Relaxed structures: amorphous Ge50S30Se20

A learned potential made each cell by melting and quenching, and DFT then relaxed it at 0 K.

A cell of the glass, with its volume free (Ge50S30Se20), relaxed in r2SCAN+rVV10:
100
Lattice="13.5933 0 0 0 13.5933 0 0 0 13.5933" pbc="T T T"
S 0.312 6.248 0.27
Ge 11.44 3.827 0.406
Ge 9.111 6.628 0.77
Ge 5.99 3.239 1.002
S 12.834 11.79 0.971
Se 4.766 7.932 1.053
Ge 5.326 11.327 1.073
Se 10.687 1.537 1.283
S 3.641 4.439 1.506
S 7.447 10.334 1.557
Ge 8.344 12.618 1.612
Ge 0.318 9.866 1.705
Se 11.896 8.48 1.843
Se 0.402 3.342 1.934
Se 6.012 0.057 1.971
S 10.298 5.036 2.086
Ge 12.774 6.124 2.501
Ge 3.56 6.5 2.512
Ge 2.706 10.36 2.63
S 2.181 12.695 2.744
Ge 12.605 1.6 2.84
S 7.372 6.067 3.134
Ge 2.565 3.054 3.219
Ge 7.23 3.715 3.308
Ge 13.481 12.884 3.525
Ge 7.609 10.101 3.912
Ge 1.453 6.827 4.002
Se 8.825 12.369 4.096
Ge 5.314 5.997 4.171
S 5.391 10.878 4.284
Ge 6.37 13.155 4.521
S 5.445 3.807 4.776
Ge 3.27 13.477 4.761
Ge 11.325 2.527 4.911
S 2.212 4.798 4.927
Ge 1.886 10.085 4.982
Ge 8.874 3.167 5.125
Ge 8.221 7.407 5.072
Se 1.017 0.968 5.314
S 12.245 4.64 5.271
Se 13.15 10.438 5.304
S 2.446 8.031 5.796
Se 5.866 7.519 5.881
Se 11.383 7.717 6.109
S 2.808 11.72 6.332
S 8.803 5.122 6.365
Se 7.801 1.534 6.494
Ge 0.645 3.844 6.494
Ge 4.864 10.381 6.647
Se 11.403 1.472 7.092
Ge 13.424 0.212 7.302
Ge 11.154 5.545 7.284
Ge 13.076 11.344 7.534
Se 6.397 12.133 7.563
Ge 6.682 5.282 7.659
Se 10.666 11.356 7.701
S 8.198 8.758 7.831
Ge 10.418 9.028 7.804
S 0.554 5.797 7.907
Ge 3.887 1.889 8.043
Ge 6.33 2.748 8.022
Ge 2.09 7.514 8.567
Ge 7.188 10.47 9.049
Se 4.079 6.114 9.193
Se 0.673 1.161 9.324
S 9.181 0.256 9.409
S 5.511 9.093 9.635
Ge 0.4 10.089 9.573
S 2.519 11.223 9.555
Ge 3.629 3.813 9.744
S 11.237 8.089 9.683
S 4.325 0.633 9.978
Ge 7.74 1.915 9.963
Ge 13.288 5.047 10.034
Ge 7.711 5.802 9.955
S 9.084 3.923 10.131
Ge 2.339 13.326 10.28
S 0.775 7.06 10.801
Ge 9.407 7.441 10.839
S 12.663 11.575 10.878
S 11.552 2.173 11.263
S 5.268 3.506 11.344
Se 1.658 3.727 11.269
Ge 4.219 10.029 11.314
Ge 8.094 11.173 11.271
Ge 9.519 13.289 11.595
Ge 6.033 5.603 11.789
Se 5.919 11.861 12.138
S 8.019 1.41 12.297
Ge 9.704 3.177 12.257
Ge 2.073 5.945 12.324
Ge 4.251 7.357 12.317
S 10.585 6.258 12.413
Se 8.503 9.061 12.355
S 1.977 13.274 12.506
Ge 0.407 11.674 12.631
Ge 11.808 0.445 12.702
Ge 12.59 7.976 12.812
Se 1.404 9.542 13.092
S 7.375 4.883 13.537

A cell of the glass, with its volume free (Ge50S30Se20), relaxed in r2SCAN+rVV10:
100
Lattice="13.3791 0 0 0 13.3791 0 0 0 13.3791" pbc="T T T"
Ge 13.331 5.74 0.038
S 5.425 9.162 0.075
Se 3.873 3.779 0.284
Ge 1.722 0.078 0.357
S 5.629 0.336 0.385
S 0.19 3.53 0.691
Ge 3.891 12.406 1.039
Ge 7.5 4.201 1.165
S 1.209 9.956 1.274
Se 11.61 12.046 1.564
S 2.86 6.924 1.756
S 9.804 4.598 1.892
S 11.023 8.198 1.931
Ge 10.601 2.475 2.17
Ge 13.207 7.217 2.197
Se 8.292 12.405 2.215
Ge 0.149 13.301 2.307
Ge 3.209 4.843 2.425
Ge 5.653 11.086 2.522
S 7.755 9.127 2.808
Se 3.16 1.622 2.888
Se 6.698 2.407 2.853
S 6.53 6.24 3.109
Ge 8.664 1.168 3.168
Ge 11.544 10.094 3.255
Ge 12.774 2.042 3.413
Ge 1.535 3.315 3.46
Ge 0.764 9.676 3.52
Ge 10.187 6.394 3.637
Se 3.888 9.599 3.651
Ge 9.114 10.662 3.722
S 12.38 5.512 3.835
S 1.149 12.151 3.987
Ge 4.952 5.146 4.207
Se 5.464 12.744 4.586
Ge 7.668 7.674 4.68
Ge 3.618 1.244 5.3
Ge 5.295 8.42 5.304
Ge 5.451 3.069 5.441
Se 8.916 0.723 5.532
Ge 3.571 11.351 5.475
Ge 13.274 6.851 5.633
S 12.501 1.532 5.699
S 2.013 3.722 5.691
Se 3.745 6.609 5.689
Se 9.728 4.128 5.867
S 11.353 8.17 5.916
Se 8.492 10.476 6.007
Ge 7.797 2.803 6.194
Ge 0.608 12.894 6.237
S 11.942 11.705 6.422
Ge 7.199 12.489 6.629
Ge 0.301 3.088 6.995
Se 4.989 10.042 7.146
Ge 12.749 9.568 7.189
Se 12.633 5.143 7.618
S 4.745 3.959 7.658
Ge 2.804 9.007 7.82
S 4.432 0.244 7.937
S 6.756 7.503 7.905
Ge 6.971 5.172 8.156
Ge 10.149 4.732 8.298
S 7.621 2.149 8.38
S 1.089 1.866 8.74
Ge 5.398 2.089 8.725
Ge 11.762 12.483 8.831
S 9.407 12.646 8.797
S 2.074 10.915 9.133
Ge 9.065 10.194 9.225
S 10.832 2.688 9.392
Se 11.592 10.009 9.468
S 3.758 7.947 9.841
S 9.467 7.487 9.935
Se 2.051 5.089 9.987
Ge 6.045 7.659 9.985
Ge 3.352 13.107 9.971
Ge 8.982 0.924 10.506
Ge 0.894 3.155 10.636
Se 6.203 5.342 10.587
Se 5.354 11.584 10.593
S 5.045 1.966 10.898
Ge 2.502 9.654 10.995
Ge 8.834 5.526 11.12
Ge 11.839 3.358 11.325
S 0.764 8.299 11.32
Ge 6.546 0.214 11.674
S 11.696 5.611 11.76
Se 8.7 10.488 11.843
Ge 10.396 8.304 11.905
Ge 1.9 6.398 12.017
Ge 7.122 8.714 11.999
Se 0.637 12.323 11.951
S 10.519 0.088 12.082
Ge 4.128 10.788 12.516
S 8.324 2.802 12.732
Ge 1.853 2.48 12.889
Ge 10.456 2.101 13.042
Ge 4.155 6.429 13.194
Se 8.355 7.014 13.162
Ge 12.779 10.502 13.216

A cell of the glass, with its volume free (Ge50S30Se20), relaxed in r2SCAN+rVV10:
100
Lattice="13.6724 0 0 0 13.6724 0 0 0 13.6724" pbc="T T T"
Ge 12.801 10.136 0.004
Ge 6.47 3.878 0.186
Ge 11.785 6.251 0.151
Ge 2.825 10.856 0.404
Ge 10.156 4.46 0.538
Ge 3.93 6.488 0.594
S 9.164 9.174 0.809
Ge 11.439 2.391 0.914
Ge 9.709 0.641 1.046
Ge 11.253 8.508 1.032
S 5.493 8.122 1.057
S 13.36 5.592 1.629
Se 0.707 10.483 1.838
S 4.691 4.547 1.9
Ge 2.581 3.67 1.963
S 2.579 13.458 2.104
S 7.898 1.224 2.21
S 7.045 11.296 2.179
S 10.696 12.576 2.202
Se 8.627 5.007 2.282
Ge 0.292 12.969 2.322
S 12.685 2.206 2.781
Ge 9.107 10.367 2.796
Se 2.641 7.455 3.049
Ge 2.919 1.683 3.363
Se 11.638 8.3 3.382
Ge 12.2 5.949 3.522
Ge 7.304 13.173 3.7
Ge 1.934 5.246 3.826
Ge 3.864 12.13 3.815
Ge 10.192 4.526 4.042
Se 4.943 0.835 4.21
Se 6.585 7.179 4.241
Ge 9.811 13.53 4.184
Ge 10.963 2.141 4.333
Ge 4.265 7.121 4.766
Ge 0.525 13.3 4.941
Se 1.385 1.851 5.143
S 0.07 5.473 5.069
S 2.097 11.805 5.321
Se 3.561 5.007 5.589
S 7.813 10.327 5.834
Se 7.721 2.058 5.945
S 10.832 12.24 5.872
S 9.453 5.329 5.963
Ge 6.539 8.56 6.171
Se 4.201 8.937 6.312
Se 11.91 2.182 6.517
Ge 7.263 4.577 6.544
S 11.681 7.868 6.492
Ge 12.558 13.527 6.8
Ge 0.279 8.493 6.888
Ge 5.571 1.341 7.137
S 5.266 12.538 7.123
Ge 7.354 11.706 7.568
Ge 9.405 13.219 7.675
S 7.503 7.386 7.847
Ge 11.585 6.192 8.113
Ge 10.973 9.794 8.072
S 13.244 10.36 8.162
Ge 8.966 2.172 8.267
Se 0.521 6.679 8.801
S 8.005 4.396 8.867
Se 2.488 0.352 9.061
S 7.067 0.868 9.135
Ge 5.71 4.426 9.48
S 10.443 12.191 9.476
Ge 12.506 13.257 9.472
Ge 4.515 12.651 9.585
S 4.432 7.673 9.734
Ge 6.596 8.301 9.66
Se 7.092 10.631 9.712
S 3.022 10.691 9.703
S 2.269 3.741 9.891
Se 10.782 7.984 9.996
Ge 0.923 11.6 10.374
Ge 3.41 1.942 10.565
Ge 5.885 2.196 10.574
Ge 13.021 7.568 10.652
Se 12.146 2.222 10.803
Ge 9.67 2.294 10.955
Ge 4.072 9.309 11.231
Ge 2.528 5.321 11.539
Se 7.558 7.845 11.746
Ge 0.405 9.518 11.668
S 12.897 5.719 11.945
Se 5.123 5.052 12.028
Se 8.913 4.307 12.218
Se 8.873 0.385 12.443
S 1.856 12.432 12.542
S 2.327 8.796 12.705
S 3.157 1.735 12.844
Ge 6.487 1.383 12.874
Ge 13.253 2.129 12.944
Ge 6.044 9.359 12.928
S 11.939 12.092 12.867
Ge 1.774 3.479 13.222
S 5.451 13.045 13.178
Ge 7.276 11.624 13.435
Ge 13.67 13.397 13.507

A cell of the glass, with its volume free (Ge50S30Se20), relaxed in r2SCAN+rVV10:
100
Lattice="13.4971 0 0 0 13.4971 0 0 0 13.4971" pbc="T T T"
Ge 2.613 3.135 0.221
S 1.922 10.441 0.426
Ge 10.042 6.668 0.562
Ge 9.142 0.46 0.807
Ge 9.028 8.971 0.837
Ge 0.457 4.23 0.906
Ge 3.629 1.023 1.09
S 12.676 2.431 1.376
S 7.628 12.184 1.361
Ge 0.482 8.739 1.641
Ge 12.882 12.066 1.66
Ge 6.886 4.05 2.096
Ge 4.982 7.165 2.447
S 4.668 4.076 2.542
Se 10.721 12.853 2.55
Se 7.507 6.343 2.608
Ge 10.868 5.665 2.742
Se 13.316 5.773 2.695
Se 5.868 9.591 2.828
Ge 8.369 10.49 2.862
S 1.02 13.074 2.932
S 2.48 8.546 2.97
Se 7.27 1.942 3.098
S 12.752 10.236 3.112
Ge 4.825 1.867 3.17
S 9.967 3.637 3.169
Ge 3.47 10.72 3.395
Ge 13.262 2.162 3.532
S 1.89 2.898 3.697
Ge 12.037 0.166 4.551
S 10.567 6.786 4.666
S 4.725 6.932 4.8
Ge 0.38 11.712 4.76
Ge 2.16 4.902 4.946
Ge 8.28 7.269 4.874
Ge 2.585 7.88 5.283
Ge 10.089 3.405 5.45
Ge 5.767 9.19 5.399
Se 6.955 11.848 5.471
Ge 4.637 1.508 5.581
Ge 12.54 3.406 5.561
S 2.679 0.345 5.696
Se 9.879 0.917 5.656
S 3.58 10.141 5.688
S 10.318 10.434 6.107
S 7.257 5.344 6.184
Ge 3.781 3.665 6.491
S 13.109 1.564 6.846
Se 0.322 5.028 6.776
Ge 6.381 0.363 7.042
Ge 8.389 10.922 7.085
S 13.479 9.498 7.274
Ge 8.567 3.88 7.391
Ge 5.367 5.295 7.581
Ge 2.754 0.222 7.885
Ge 11.003 1.442 7.918
Ge 11.531 10.195 8.026
Se 4.404 7.408 8.123
S 7.377 9.191 8.051
S 4.72 12.793 8.388
Se 2.913 2.645 8.586
Ge 0.43 3.269 8.719
S 9.963 5.103 8.732
Ge 1.734 10.256 8.717
Ge 6.844 2.461 8.806
S 8.824 12.416 8.822
Ge 11.283 12.573 8.826
Se 0.928 12.73 8.967
S 10.74 8.51 9.303
Se 6.182 4.675 9.71
Ge 8.624 8.977 9.924
Se 0.998 5.504 10.369
Se 8.5 1.978 10.515
Ge 4.853 7.358 10.503
Ge 9.617 4.081 10.71
Se 0.452 9.338 10.683
Ge 8.451 11.299 10.85
Ge 5.077 0.526 10.889
S 11.616 13.058 11.01
S 4.182 9.431 11.108
S 6.303 11.869 11.163
Ge 7.287 7.408 11.405
Se 11.642 3.143 11.528
Ge 3.092 5.924 11.534
S 3.401 12.472 11.532
Se 1.44 2.035 11.885
Ge 2.248 9.059 12.146
Ge 12.955 4.987 12.251
Se 4.331 4.228 12.492
Ge 8.552 5.471 12.489
Se 11.841 7.066 12.477
Ge 10.015 12.275 12.469
Ge 0.13 11.639 12.713
Ge 1.921 13.436 12.946
S 7.089 8.89 13.104
Se 10.866 10.105 13.173
S 2.355 7.123 13.279
S 5.571 0.872 13.393
S 7.479 3.73 13.452
Ge 5.492 11.914 13.453

A cell of the glass, with its volume free (Ge50S30Se20), relaxed in r2SCAN+rVV10:
100
Lattice="13.5162 0 0 0 13.5162 0 0 0 13.5162" pbc="T T T"
Ge 8.396 1.302 0.152
S 3.443 13.196 0.202
Ge 1.117 5.514 0.284
Ge 6.879 6.1 0.359
Se 7.724 11.461 0.477
Ge 9.249 5.348 0.652
S 1.327 9.652 0.974
S 6.594 8.255 1.05
Ge 4.808 3.347 1.249
S 12.007 3.066 1.296
Ge 8.844 9.122 1.394
Ge 9.716 3.036 1.451
Ge 12.563 9.164 1.454
S 1.47 1.883 1.928
Ge 2.451 4.006 1.861
Se 10.419 12.942 2.003
Ge 3.295 0.46 2.271
Se 5.918 5.161 2.33
Se 10.054 6.714 2.519
Se 4.768 10.867 2.681
S 5.069 1.729 2.8
Ge 7.084 11.395 2.805
Ge 1.603 9.038 3.073
S 0.258 12.454 3.099
Se 13.273 7.626 3.317
S 3.401 7.622 3.351
S 8.346 9.785 3.634
Se 9.074 3.031 3.765
Ge 11.694 12.347 3.862
Ge 0.358 2.4 4.103
S 1.973 4.397 4.063
S 7.381 13.267 4.09
Ge 9.909 5.145 4.359
Ge 4.949 9.11 4.364
Ge 1.494 11.094 4.527
Ge 3.223 12.868 4.474
Se 11.453 10.318 5.079
Se 12.205 4.983 5.206
Ge 3.707 3.104 5.339
Se 11.131 0.566 5.433
Ge 5.463 13.37 5.561
Se 2 1.191 5.66
Ge 2.797 7.165 5.726
S 5.15 6.323 5.874
S 8.712 6.122 6.005
S 3.389 9.464 6.035
Ge 6.75 8.113 6.08
Ge 8.403 12.131 6.132
Ge 13.357 11.092 6.381
Ge 10.524 7.544 6.637
S 6.091 11.375 6.568
S 10.088 2.788 7.438
Se 6.842 3.527 7.364
Ge 11.781 4.13 7.406
Ge 12.169 13.074 7.36
Se 2.99 4.028 7.562
Ge 5.763 1.37 7.718
Ge 5.079 5.011 7.771
S 7.877 0.327 7.936
S 9.266 9.059 7.926
Se 0.12 9.385 8.029
S 2.487 12.271 7.963
Se 0.163 3.254 8.513
Se 11.479 6.198 8.642
Ge 2.745 10.046 8.617
S 10.817 11.995 8.797
S 5.817 8.68 8.879
Ge 7.206 11.739 8.93
Ge 12.914 1.069 9.141
Se 2.534 6.861 9.38
Ge 9.214 2.76 9.645
Ge 4.924 6.702 9.608
Ge 7.981 8.307 9.57
Ge 1.367 13.164 9.67
S 7.875 6.105 9.831
Ge 11.832 10.126 9.778
Ge 5.258 0.965 10.248
Ge 9.908 5.153 10.211
S 5.545 12.253 10.428
Se 2.811 1.356 10.503
Ge 11.236 1.853 10.889
Ge 0.329 11.352 11.021
S 2.46 10.293 11.238
S 13.362 7.783 11.298
S 4.267 4.04 11.353
Ge 2.026 8.07 11.358
Se 8.554 9.461 11.53
Ge 5.043 5.996 12.025
S 10.043 0.326 12.178
S 0.825 3.973 12.171
Se 7.756 3.286 12.278
Ge 5.51 2.401 12.44
Ge 10.891 5.72 12.409
Ge 12.141 3.546 12.576
Ge 6.285 9.801 12.64
Ge 1.597 0.909 12.901
S 13.425 12.445 12.977
S 3.07 6.98 13.107
Ge 11.118 11.885 13.318
Ge 12.661 7.181 13.38

A cell of the glass, with its volume free (Ge50S30Se20), relaxed in r2SCAN+rVV10:
100
Lattice="13.4084 0 0 0 13.4084 0 0 0 13.4084" pbc="T T T"
Ge 4.765 5.625 0.098
S 9.101 9.663 0.066
Se 5.435 3.186 0.65
S 10.837 6.044 0.691
Ge 3.767 9.867 0.653
S 11.261 12.633 0.766
Se 7.409 13.14 0.843
Ge 7.124 10.444 1.244
Ge 1.921 1.363 1.357
Ge 13.242 2.685 1.436
Ge 10.521 10.656 1.593
Ge 9.197 4.72 1.69
S 0.698 4.771 1.708
S 12.235 9.276 1.958
Se 1.391 12.456 1.982
Ge 7.422 6.579 2.054
Ge 9.407 0.22 2.398
Ge 3.765 2.812 2.37
Ge 11.066 7.371 2.411
Ge 2.908 5.217 2.647
S 9.1 7.969 3.186
Ge 3.746 9.404 3.21
Se 12.044 2.111 3.438
S 9.493 11.407 3.375
Se 5.413 12.678 3.394
Se 1.59 8.444 3.531
Se 7.446 2.264 3.606
Ge 10.717 4.094 3.603
S 6.127 5.854 3.956
Ge 5.144 1.572 4.113
Se 12.153 6.047 4.133
Ge 1.65 12.571 4.342
S 2.113 1.365 4.55
Ge 5.194 7.811 4.469
Ge 3.852 11.45 4.684
Se 2.25 4.906 5.025
Se 7.153 8.942 5.272
Ge 1.819 7.188 5.607
Ge 8.409 2.467 5.749
S 9.803 4.201 5.701
S 11.97 8.957 5.688
Ge 10.286 7.031 5.882
Ge 7.374 11.4 5.893
Se 9.934 0.623 6.121
Ge 0.034 11.757 6.07
S 3.927 7.776 6.408
Ge 10.974 10.945 6.507
Ge 1.474 1.959 6.59
Se 13.166 3.539 6.623
Ge 5.173 1.611 6.663
Se 4.994 11.139 6.917
S 1.676 10.596 7.033
S 6.896 2.978 7.306
Ge 13.39 7.971 7.292
Ge 11.743 1.734 7.405
S 0.208 0.261 7.573
S 3.329 2.56 7.655
Ge 4.221 5.527 7.839
Se 8.228 6.666 7.85
S 8.532 10.439 7.784
Ge 6.922 8.77 7.853
Se 11.731 6.154 7.965
Ge 5.66 13.108 8.204
S 2.146 5.774 8.714
S 11.956 10.882 8.752
Ge 0.756 9.71 9.066
Ge 9.984 7.267 9.296
Ge 8.014 13.095 9.375
Se 10.822 2.284 9.513
S 3.963 0.003 9.693
S 5.325 6.578 9.881
Se 3.799 9.484 10.031
Ge 10.806 9.449 10.104
S 4.742 3.412 10.423
Ge 1.252 0.929 10.529
Ge 2.319 4.082 10.452
Ge 6.132 8.738 10.452
S 7.289 1.485 10.843
Ge 8.561 4.417 10.77
S 7.246 11.469 10.946
S 1.241 11.935 10.93
Ge 3.494 11.589 10.962
Ge 12.198 1.111 11.145
S 9.401 6.576 11.289
Ge 6.118 5.035 11.381
Ge 9.31 10.87 11.472
S 12.876 4.575 11.595
Se 12.49 8.62 11.561
Ge 4.844 1.571 11.985
Ge 10.473 12.976 12.027
S 2.754 5.582 12.244
Ge 8.598 1.052 12.611
S 2.231 1.774 12.565
Ge 11.854 2.972 12.77
Ge 0.247 10.461 12.917
Ge 9.382 3.378 13.01
Ge 0.515 6.068 13.085
S 1.967 8.885 13.218
Se 4.194 12.096 13.195
Se 5.794 8.788 13.254
